Relaxed structures from a DFT study of Mn on Ga's site at the P core of the 30° Shockley partial in GaP (F-43m)

They can include metastable forms and reference structures, such as a clean host or a free molecule. Learned potentials proposed many of the starting structures, and made any amorphous part.

The defect in the perfect supercell (Ga287MnP288, net moment 4 μB), relaxed in r2SCAN:
576
Lattice="20.0321 -18.8864 0 20.0321 18.8864 0 0 0 15.4207" pbc="T T T"
P 20.033 -16.524 0
Ga 22.258 -15.739 0.001
P 15.581 -13.375 0
P 22.256 -13.378 0.001
Ga 17.807 -12.589 0
Ga 24.482 -12.594 0.001
P 11.128 -10.23 0
P 17.806 -10.228 0
P 24.479 -10.233 0.001
Ga 13.354 -9.442 0
Ga 20.032 -9.442 0
Ga 26.705 -9.449 0.001
P 13.355 -7.082 0
P 20.034 -7.081 0
P 26.714 -7.088 0
Ga 8.902 -6.296 0
Ga 15.581 -6.295 0
Ga 22.261 -6.295 -0.001
P 8.903 -3.936 0
P 15.582 -3.934 0
P 22.262 -3.935 -0.001
P 35.617 -3.924 0.001
Ga 4.451 -3.149 0
Ga 11.129 -3.148 0
Ga 17.808 -3.146 0
P 4.452 -0.789 0
P 11.13 -0.787 0
P 17.807 -0.785 0
P 24.487 -0.789 -0.001
P 31.169 -0.792 -0.001
P 37.843 -0.782 0.001
Ga 0.003 0.002 0.001
Ga 6.677 -0.003 0
Ga 13.355 0.001 0
Ga 20.033 0.001 0
Ga 33.392 0.004 0.001
P 6.676 2.357 0
P 13.354 2.362 0
P 20.032 2.362 0
P 26.711 2.357 -0.001
P 33.388 2.365 0.001
Ga 8.902 3.144 0.001
Ga 22.258 3.148 0
Ga 28.937 3.145 -0.001
Ga 15.578 3.153 -0.001
Ga 35.615 3.151 0.001
P 8.9 5.503 0.001
P 22.256 5.509 0
P 28.936 5.507 0
Ga 11.125 6.293 0.002
Ga 17.802 6.301 -0.001
Ga 24.483 6.295 0
Ga 31.161 6.296 0
P 11.119 8.651 0
P 24.482 8.655 0
Ga 20.026 9.445 -0.001
Ga 26.708 9.442 0
Ga 13.335 9.466 0.004
P 13.33 11.826 0.037
P 26.708 11.803 0
Ga 15.556 12.601 0.007
Ga 22.253 12.591 -0.001
P 22.257 14.951 0
Ga 17.809 15.743 0.002
Ga 18.92 -15.737 1.928
P 18.919 -13.377 1.928
P 25.595 -13.38 1.928
Ga 14.467 -12.589 1.928
Ga 21.144 -12.591 1.928
P 14.467 -10.228 1.928
P 21.143 -10.23 1.928
P 27.82 -10.233 1.929
Ga 10.015 -9.444 1.928
Ga 16.693 -9.442 1.928
Ga 23.369 -9.444 1.928
P 10.016 -7.083 1.927
P 16.694 -7.081 1.927
P 23.372 -7.083 1.927
P 30.05 -7.086 1.934
Ga 12.242 -6.295 1.928
Ga 18.92 -6.294 1.927
Ga 25.599 -6.298 1.926
P 5.565 -3.936 1.927
P 12.243 -3.935 1.927
P 18.921 -3.933 1.927
P 25.605 -3.938 1.925
P 32.279 -3.936 1.935
Ga 27.836 -3.157 1.919
Ga 7.79 -3.149 1.928
Ga 14.469 -3.147 1.927
Ga 21.148 -3.147 1.927
Ga 34.502 -3.145 1.929
P 1.115 -0.786 1.928
P 7.791 -0.789 1.928
P 14.468 -0.786 1.927
P 21.147 -0.786 1.927
P 27.828 -0.794 1.925
P 34.502 -0.784 1.929
Ga 3.34 -0.001 1.928
Ga 10.016 -0.002 1.928
Ga 16.694 0.002 1.927
Ga 23.374 -0.001 1.926
Ga 30.052 -0.004 1.926
Ga 36.728 0.003 1.928
P 3.339 2.36 1.928
P 10.016 2.358 1.928
P 16.692 2.364 1.926
P 23.372 2.36 1.927
P 30.05 2.359 1.926
P 36.726 2.363 1.928
Ga 5.564 3.146 1.928
Ga 12.241 3.146 1.928
Ga 25.598 3.146 1.927
Ga 32.275 3.15 1.928
Ga 18.919 3.15 1.927
P 12.24 5.506 1.928
P 18.916 5.511 1.926
P 25.596 5.507 1.927
P 32.274 5.51 1.928
Ga 7.788 6.293 1.928
Ga 14.463 6.298 1.927
Ga 21.143 6.296 1.927
Ga 27.822 6.294 1.927
P 14.46 8.66 1.927
P 21.141 8.657 1.926
P 27.821 8.655 1.927
Ga 10.013 9.441 1.929
Ga 16.686 9.449 1.926
Ga 23.368 9.443 1.927
P 16.691 11.809 1.928
P 23.368 11.803 1.926
Ga 18.917 12.594 1.927
Ga 25.595 12.59 1.927
P 18.922 14.954 1.929
Ga 21.147 15.739 1.928
Ga 32.278 -6.299 1.962
P 20.032 -16.525 3.855
Ga 22.258 -15.739 3.855
P 15.58 -13.376 3.855
P 22.257 -13.378 3.855
Ga 17.806 -12.589 3.855
Ga 24.483 -12.592 3.855
P 11.128 -10.229 3.855
P 17.805 -10.229 3.855
P 24.482 -10.231 3.855
Ga 13.354 -9.442 3.855
Ga 20.031 -9.442 3.856
Ga 26.708 -9.445 3.855
P 13.355 -7.081 3.855
P 20.033 -7.081 3.855
P 26.708 -7.084 3.856
Ga 8.902 -6.296 3.855
Ga 15.581 -6.294 3.855
Ga 22.259 -6.295 3.854
Ga 28.933 -6.298 3.855
P 8.904 -3.936 3.855
P 15.582 -3.934 3.855
P 22.262 -3.934 3.854
P 28.939 -3.937 3.854
P 35.615 -3.933 3.857
Ga 4.453 -3.148 3.855
Ga 11.13 -3.149 3.855
Ga 17.808 -3.146 3.855
Ga 24.49 -3.15 3.852
Ga 31.163 -3.145 3.856
P 4.453 -0.788 3.855
P 11.13 -0.788 3.855
P 17.807 -0.785 3.855
P 24.487 -0.789 3.854
P 31.163 -0.785 3.856
P 37.84 -0.785 3.855
Ga 0.001 0.001 3.855
Ga 6.678 -0.001 3.855
Ga 13.355 -0.001 3.855
Ga 20.034 0.001 3.855
Ga 26.714 -0.005 3.852
Ga 33.388 0.002 3.855
P 6.678 2.359 3.855
P 13.355 2.36 3.855
P 20.032 2.362 3.855
P 26.711 2.357 3.854
P 33.387 2.363 3.855
Ga 8.903 3.146 3.855
Ga 15.58 3.149 3.854
Ga 22.258 3.147 3.855
Ga 28.936 3.146 3.854
Ga 35.613 3.15 3.855
P 8.902 5.507 3.855
P 15.579 5.51 3.854
P 22.256 5.509 3.855
P 28.935 5.507 3.854
Ga 11.128 6.294 3.856
Ga 17.804 6.298 3.854
Ga 24.483 6.294 3.855
Ga 31.16 6.296 3.855
P 11.127 8.654 3.857
P 17.802 8.659 3.853
P 24.481 8.655 3.855
Ga 13.353 9.442 3.858
Ga 20.029 9.444 3.854
Ga 26.707 9.442 3.855
P 13.358 11.802 3.877
P 20.032 11.805 3.855
P 26.708 11.803 3.855
Ga 15.581 12.593 3.858
Ga 22.258 12.591 3.855
P 22.259 14.951 3.855
Ga 17.808 15.74 3.856
Ga 18.919 -15.738 5.783
P 18.919 -13.377 5.783
P 25.596 -13.379 5.783
Ga 14.467 -12.589 5.783
Ga 21.144 -12.591 5.783
P 14.467 -10.229 5.783
P 21.143 -10.23 5.783
P 27.821 -10.232 5.783
Ga 10.015 -9.443 5.783
Ga 16.693 -9.442 5.783
Ga 23.369 -9.444 5.783
P 10.015 -7.083 5.783
P 16.694 -7.081 5.783
P 23.37 -7.083 5.782
P 30.046 -7.084 5.782
Ga 12.242 -6.295 5.783
Ga 18.92 -6.294 5.783
Ga 25.595 -6.297 5.782
Ga 32.27 -6.293 5.783
P 5.565 -3.936 5.783
P 12.243 -3.935 5.783
P 18.922 -3.933 5.783
P 25.599 -3.936 5.782
P 32.275 -3.932 5.782
Ga 7.791 -3.149 5.783
Ga 14.469 -3.147 5.783
Ga 21.149 -3.147 5.783
Ga 27.826 -3.15 5.782
Ga 34.501 -3.146 5.783
P 1.114 -0.787 5.783
P 7.791 -0.788 5.783
P 14.469 -0.787 5.783
P 21.147 -0.786 5.783
P 27.825 -0.789 5.782
P 34.501 -0.785 5.783
Ga 3.34 0 5.783
Ga 10.017 -0.001 5.783
Ga 16.694 0.001 5.783
Ga 23.374 -0.002 5.783
Ga 30.049 0.001 5.782
Ga 36.726 0.001 5.783
P 3.339 2.36 5.783
P 10.016 2.359 5.783
P 16.693 2.363 5.783
P 23.372 2.36 5.783
P 30.049 2.362 5.782
P 36.726 2.362 5.783
Ga 5.564 3.147 5.783
Ga 12.242 3.146 5.783
Ga 18.919 3.15 5.783
Ga 25.598 3.144 5.783
Ga 32.274 3.15 5.783
P 12.241 5.506 5.783
P 18.917 5.511 5.783
P 25.596 5.506 5.783
P 32.273 5.51 5.783
Ga 7.789 6.294 5.783
Ga 14.466 6.294 5.783
Ga 21.143 6.296 5.783
Ga 27.822 6.293 5.783
P 14.467 8.653 5.784
P 21.142 8.657 5.783
P 27.821 8.655 5.783
Ga 10.015 9.442 5.783
Ga 16.691 9.444 5.783
Ga 23.368 9.442 5.783
P 16.697 11.805 5.784
P 23.37 11.803 5.783
Ga 18.921 12.592 5.783
Ga 25.596 12.59 5.783
P 18.921 14.953 5.783
Ga 21.146 15.739 5.783
P 20.032 -16.525 7.71
Ga 22.258 -15.739 7.71
P 15.58 -13.376 7.71
P 22.257 -13.378 7.71
Ga 17.806 -12.589 7.71
Ga 24.483 -12.592 7.71
P 11.128 -10.229 7.71
P 17.805 -10.229 7.71
P 24.482 -10.231 7.71
Ga 13.354 -9.442 7.71
Ga 20.031 -9.442 7.71
Ga 26.708 -9.445 7.71
P 13.355 -7.081 7.71
P 20.032 -7.081 7.71
P 26.707 -7.084 7.709
Ga 8.902 -6.296 7.711
Ga 15.581 -6.294 7.711
Ga 22.259 -6.295 7.711
Ga 28.933 -6.298 7.709
P 8.904 -3.936 7.71
P 15.582 -3.933 7.71
P 22.262 -3.934 7.711
P 28.938 -3.937 7.71
P 35.615 -3.932 7.709
Ga 4.453 -3.148 7.71
Ga 11.13 -3.149 7.71
Ga 17.808 -3.146 7.71
Ga 24.489 -3.15 7.713
Ga 31.163 -3.145 7.708
P 4.453 -0.788 7.71
P 11.13 -0.788 7.71
P 17.808 -0.785 7.711
P 24.487 -0.789 7.711
P 31.162 -0.784 7.709
P 37.84 -0.785 7.71
Ga 0.001 0.001 7.71
Ga 6.678 -0.001 7.71
Ga 13.355 -0.001 7.71
Ga 20.034 0.001 7.711
Ga 26.714 -0.004 7.713
Ga 33.388 0.002 7.71
P 6.678 2.359 7.71
P 13.355 2.36 7.71
P 20.032 2.362 7.711
P 26.711 2.357 7.711
P 33.387 2.363 7.71
Ga 8.903 3.146 7.71
Ga 15.58 3.149 7.712
Ga 22.258 3.147 7.711
Ga 28.936 3.146 7.711
Ga 35.613 3.15 7.71
P 8.902 5.507 7.71
P 15.578 5.51 7.713
P 22.256 5.508 7.711
P 28.935 5.508 7.711
Ga 11.127 6.294 7.71
Ga 17.804 6.298 7.712
Ga 24.483 6.294 7.711
Ga 31.16 6.296 7.71
P 11.127 8.654 7.709
P 17.802 8.659 7.713
P 24.482 8.655 7.711
Ga 13.352 9.443 7.709
Ga 20.029 9.444 7.712
Ga 26.708 9.442 7.711
P 13.358 11.802 7.69
P 20.031 11.805 7.712
P 26.708 11.802 7.711
Ga 15.581 12.593 7.708
Ga 22.257 12.591 7.712
P 22.259 14.951 7.71
Ga 17.808 15.74 7.71
Ga 18.92 -15.737 9.638
P 18.919 -13.376 9.638
P 25.595 -13.38 9.637
Ga 14.467 -12.589 9.638
Ga 21.144 -12.591 9.637
P 14.467 -10.228 9.638
P 21.143 -10.23 9.637
P 27.819 -10.233 9.637
Ga 10.015 -9.444 9.638
Ga 16.693 -9.441 9.638
Ga 23.369 -9.444 9.637
P 10.016 -7.083 9.638
P 16.694 -7.081 9.638
P 23.371 -7.083 9.638
P 30.049 -7.086 9.63
Ga 12.242 -6.295 9.638
Ga 18.92 -6.294 9.638
Ga 25.598 -6.298 9.638
Ga 32.276 -6.297 9.603
P 5.565 -3.936 9.638
P 12.243 -3.935 9.638
P 18.921 -3.933 9.638
P 25.604 -3.937 9.64
P 32.278 -3.934 9.629
Ga 27.835 -3.157 9.646
Ga 7.79 -3.149 9.638
Ga 14.469 -3.147 9.638
Ga 21.148 -3.147 9.639
Ga 34.502 -3.144 9.636
P 1.115 -0.786 9.637
P 7.791 -0.789 9.638
P 14.469 -0.786 9.638
P 21.147 -0.786 9.638
P 27.828 -0.793 9.64
P 34.502 -0.783 9.636
Ga 3.34 -0.001 9.637
Ga 10.016 -0.002 9.637
Ga 16.694 0.002 9.639
Ga 23.374 -0.001 9.639
Ga 30.052 -0.003 9.639
Ga 36.727 0.003 9.637
P 3.339 2.36 9.637
P 10.016 2.358 9.637
P 16.692 2.363 9.64
P 23.372 2.36 9.638
P 30.05 2.36 9.639
P 36.726 2.363 9.637
Ga 5.564 3.146 9.638
Ga 12.241 3.146 9.638
Ga 18.919 3.15 9.639
Ga 25.598 3.146 9.639
Ga 32.275 3.15 9.637
P 12.24 5.506 9.637
P 18.916 5.511 9.64
P 25.596 5.507 9.638
P 32.274 5.511 9.638
Ga 7.788 6.293 9.638
Ga 14.463 6.299 9.64
Ga 21.143 6.296 9.639
Ga 27.822 6.294 9.639
P 14.46 8.661 9.641
P 21.142 8.657 9.64
P 27.821 8.655 9.638
Ga 10.013 9.441 9.636
Ga 16.685 9.449 9.641
Ga 23.368 9.442 9.639
P 16.689 11.81 9.639
P 23.368 11.803 9.639
Ga 18.916 12.594 9.639
Ga 25.595 12.59 9.639
P 18.922 14.954 9.637
Ga 21.147 15.739 9.637
P 13.328 11.828 11.527
P 20.033 -16.524 11.565
Ga 22.258 -15.739 11.565
P 15.581 -13.374 11.565
P 22.256 -13.378 11.565
Ga 17.807 -12.588 11.565
Ga 24.482 -12.594 11.565
P 11.128 -10.23 11.566
P 17.806 -10.228 11.566
P 24.479 -10.233 11.564
Ga 13.354 -9.442 11.566
Ga 20.032 -9.442 11.566
Ga 26.705 -9.449 11.565
P 13.355 -7.082 11.566
P 20.034 -7.081 11.566
P 26.712 -7.088 11.564
Ga 8.902 -6.296 11.566
Ga 15.581 -6.295 11.566
Ga 22.261 -6.295 11.566
Ga 28.95 -6.317 11.573
P 8.903 -3.935 11.566
P 15.582 -3.934 11.566
P 22.262 -3.935 11.566
P 28.955 -3.95 11.571
P 35.617 -3.923 11.564
Ga 24.49 -3.151 11.567
Ga 31.185 -3.159 11.572
Ga 4.451 -3.149 11.566
Ga 11.129 -3.148 11.566
Ga 17.808 -3.146 11.566
P 4.452 -0.789 11.565
P 11.13 -0.787 11.566
P 17.807 -0.785 11.566
P 24.487 -0.789 11.566
P 31.169 -0.79 11.565
P 37.843 -0.782 11.565
Ga 0.003 0.002 11.565
Ga 6.677 -0.003 11.565
Ga 13.355 0.001 11.566
Ga 20.034 0.001 11.566
Ga 26.715 -0.004 11.567
Ga 33.391 0.005 11.565
P 6.676 2.357 11.565
P 13.354 2.362 11.566
P 20.032 2.362 11.566
P 26.711 2.357 11.566
P 33.388 2.366 11.564
Ga 8.902 3.144 11.565
Ga 22.258 3.148 11.566
Ga 28.937 3.145 11.566
Ga 15.578 3.153 11.567
Ga 35.615 3.152 11.565
P 8.899 5.503 11.565
P 15.575 5.515 11.569
P 22.256 5.509 11.566
P 28.936 5.507 11.566
Ga 11.125 6.292 11.564
Ga 17.802 6.301 11.567
Ga 24.483 6.294 11.566
Ga 31.161 6.296 11.566
P 11.118 8.651 11.565
P 17.799 8.661 11.569
P 24.482 8.655 11.566
Ga 20.026 9.445 11.566
Ga 26.708 9.442 11.566
Ga 13.334 9.466 11.564
P 20.025 11.806 11.568
P 26.709 11.803 11.566
Ga 15.556 12.602 11.562
Ga 22.253 12.591 11.567
P 22.257 14.951 11.566
Ga 17.81 15.744 11.563
Ga 18.925 -15.731 13.493
P 18.921 -13.372 13.493
P 25.587 -13.39 13.493
Ga 14.468 -12.589 13.493
Ga 21.147 -12.588 13.493
P 27.798 -10.258 13.493
P 14.467 -10.229 13.493
P 21.145 -10.228 13.493
Ga 10.015 -9.444 13.493
Ga 16.693 -9.442 13.493
Ga 23.371 -9.443 13.493
P 10.016 -7.083 13.493
P 16.694 -7.081 13.493
P 23.375 -7.083 13.493
P 30.049 -7.137 13.491
Ga 12.242 -6.295 13.493
Ga 18.92 -6.294 13.493
Ga 25.604 -6.299 13.493
Mn 32.269 -6.293 13.493
P 5.564 -3.936 13.493
P 12.243 -3.935 13.493
P 18.921 -3.933 13.493
P 25.606 -3.938 13.493
P 32.331 -3.918 13.491
Ga 27.837 -3.158 13.493
Ga 7.79 -3.149 13.493
Ga 14.468 -3.147 13.493
Ga 21.148 -3.147 13.493
Ga 34.524 -3.109 13.493
P 1.112 -0.788 13.493
P 7.791 -0.789 13.493
P 14.468 -0.786 13.493
P 21.147 -0.787 13.493
P 27.829 -0.794 13.493
P 34.518 -0.756 13.493
Ga 3.338 -0.003 13.493
Ga 10.016 -0.001 13.493
Ga 16.694 0.002 13.493
Ga 23.374 -0.001 13.493
Ga 30.055 -0.007 13.493
Ga 36.741 0.017 13.493
P 3.335 2.356 13.493
P 10.015 2.359 13.493
P 16.692 2.364 13.493
P 23.372 2.36 13.493
P 30.051 2.357 13.493
P 36.733 2.374 13.493
Ga 5.56 3.139 13.493
Ga 12.241 3.149 13.493
Ga 25.598 3.146 13.493
Ga 32.275 3.148 13.493
Ga 18.918 3.15 13.493
P 12.238 5.51 13.493
P 18.916 5.511 13.493
P 25.596 5.507 13.493
P 32.274 5.509 13.493
Ga 7.778 6.276 13.493
Ga 14.459 6.311 13.493
Ga 21.142 6.297 13.493
Ga 27.822 6.294 13.493
P 14.451 8.675 13.494
P 21.141 8.658 13.493
P 27.821 8.655 13.493
Ga 9.983 9.411 13.493
Ga 23.367 9.443 13.493
Ga 16.679 9.454 13.493
P 16.671 11.814 13.494
P 23.368 11.803 13.493
Ga 18.903 12.593 13.493
Ga 25.595 12.59 13.493
P 18.917 14.954 13.493
Ga 21.143 15.738 13.493
Ga 28.953 -6.318 15.411
P 28.956 -3.95 15.414
Ga 24.49 -3.15 15.419
Ga 31.186 -3.162 15.413
Ga 26.715 -0.004 15.419
P 15.575 5.515 15.418
P 17.799 8.662 15.419
P 20.025 11.806 15.418
